Relaxed structures: Ag(001) on SrO-ended SrTiO3(001) (cubic perovskite structure)

The metal film is strained to fit the substrate, and the learned potential PET-MAD placed it. DFT then relaxed the substrate's upper half and the film's two nearest planes, with the rest of the film rigid.

The substrate's slab alone (45 O, 15 Sr and 15 Ti atoms), relaxed in r2SCAN+rVV10:
75
Lattice="3.8971 7.7941 0 -7.7941 3.8971 0 0 0 29.7752" pbc="T T F"
O -0.046 1.911 5.501
O -5.888 3.857 5.5
O -1.991 3.857 5.5
O 1.906 3.857 5.5
O -3.943 5.808 5.501
O -0.046 5.808 5.501
O -1.991 7.754 5.5
O 1.906 7.754 5.5
O -3.943 9.705 5.501
O -0.046 9.705 5.501
Ti -1.901 1.997 5.595
Ti -5.798 5.894 5.595
Ti -1.901 5.894 5.595
Ti 1.996 5.894 5.595
Ti -1.901 9.791 5.595
Sr -7.781 3.912 7.338
Sr -3.884 3.912 7.338
Sr 0.014 3.912 7.338
Sr -3.884 7.809 7.338
Sr 0.014 7.809 7.338
O -1.96 1.939 7.431
O -5.857 5.836 7.431
O -1.96 5.836 7.431
O 1.937 5.836 7.431
O -1.96 9.733 7.431
O -3.897 1.949 9.405
Ti -1.949 1.949 9.405
O 0 1.949 9.405
O -5.846 3.897 9.405
O -1.949 3.897 9.405
O 1.949 3.897 9.405
Ti -5.846 5.846 9.405
O -3.897 5.846 9.405
Ti -1.949 5.846 9.405
O 0 5.846 9.405
Ti 1.949 5.846 9.405
O -1.949 7.794 9.405
O 1.949 7.794 9.405
O -3.897 9.743 9.405
Ti -1.949 9.743 9.405
O -1.95 1.948 11.322
Sr -3.898 3.896 11.269
Sr -0.001 3.896 11.269
O -5.847 5.845 11.322
O -1.95 5.845 11.322
O 1.948 5.845 11.322
Sr -3.898 7.793 11.269
Sr -0.001 7.793 11.269
Sr 3.896 7.793 11.269
O -1.95 9.742 11.322
O -3.898 1.948 13.283
Ti -1.949 1.948 13.334
O -0.001 1.948 13.283
O -5.846 3.897 13.283
O -1.949 3.897 13.283
O 1.948 3.897 13.283
Ti -5.846 5.845 13.334
O -3.898 5.845 13.283
Ti -1.949 5.845 13.334
O -0.001 5.845 13.283
Ti 1.948 5.845 13.334
O -1.949 7.794 13.283
O 1.948 7.794 13.283
O -3.898 9.742 13.283
Ti -1.949 9.742 13.334
Sr -3.898 3.896 15.027
Sr -0.001 3.896 15.027
Sr -3.898 7.793 15.027
Sr -0.001 7.793 15.027
Sr 3.896 7.793 15.027
O -1.949 1.948 15.232
O -5.846 5.846 15.232
O -1.949 5.846 15.232
O 1.948 5.846 15.232
O -1.949 9.743 15.232

The strained film alone (36 Ag atoms), relaxed in r2SCAN+rVV10:
36
Lattice="3.8971 7.7941 0 -7.7941 3.8971 0 0 0 29.7752" pbc="T T F"
Ag -1.51 2.651 17.505
Ag -4.108 3.95 17.505
Ag -6.706 5.25 17.505
Ag -0.211 5.25 17.505
Ag -2.809 6.549 17.505
Ag -5.407 7.848 17.505
Ag 1.088 7.848 17.505
Ag -1.51 9.147 17.505
Ag -4.108 10.446 17.505
Ag -0.86 0.703 19.495
Ag -3.458 2.002 19.495
Ag -6.056 3.301 19.495
Ag 0.439 3.301 19.495
Ag -2.159 4.6 19.495
Ag -4.757 5.899 19.495
Ag 1.738 5.899 19.495
Ag -0.86 7.199 19.495
Ag -3.458 8.498 19.495
Ag -1.508 2.654 21.524
Ag -4.106 3.953 21.524
Ag -6.704 5.252 21.524
Ag -0.209 5.252 21.524
Ag -2.807 6.551 21.524
Ag -5.405 7.85 21.524
Ag 1.09 7.85 21.524
Ag -1.508 9.149 21.524
Ag -4.106 10.448 21.524
Ag -0.858 0.705 23.562
Ag -3.456 2.004 23.562
Ag -6.054 3.303 23.562
Ag 0.441 3.303 23.562
Ag -2.157 4.602 23.562
Ag -4.755 5.901 23.562
Ag 1.74 5.901 23.562
Ag -0.858 7.2 23.562
Ag -3.456 8.499 23.562
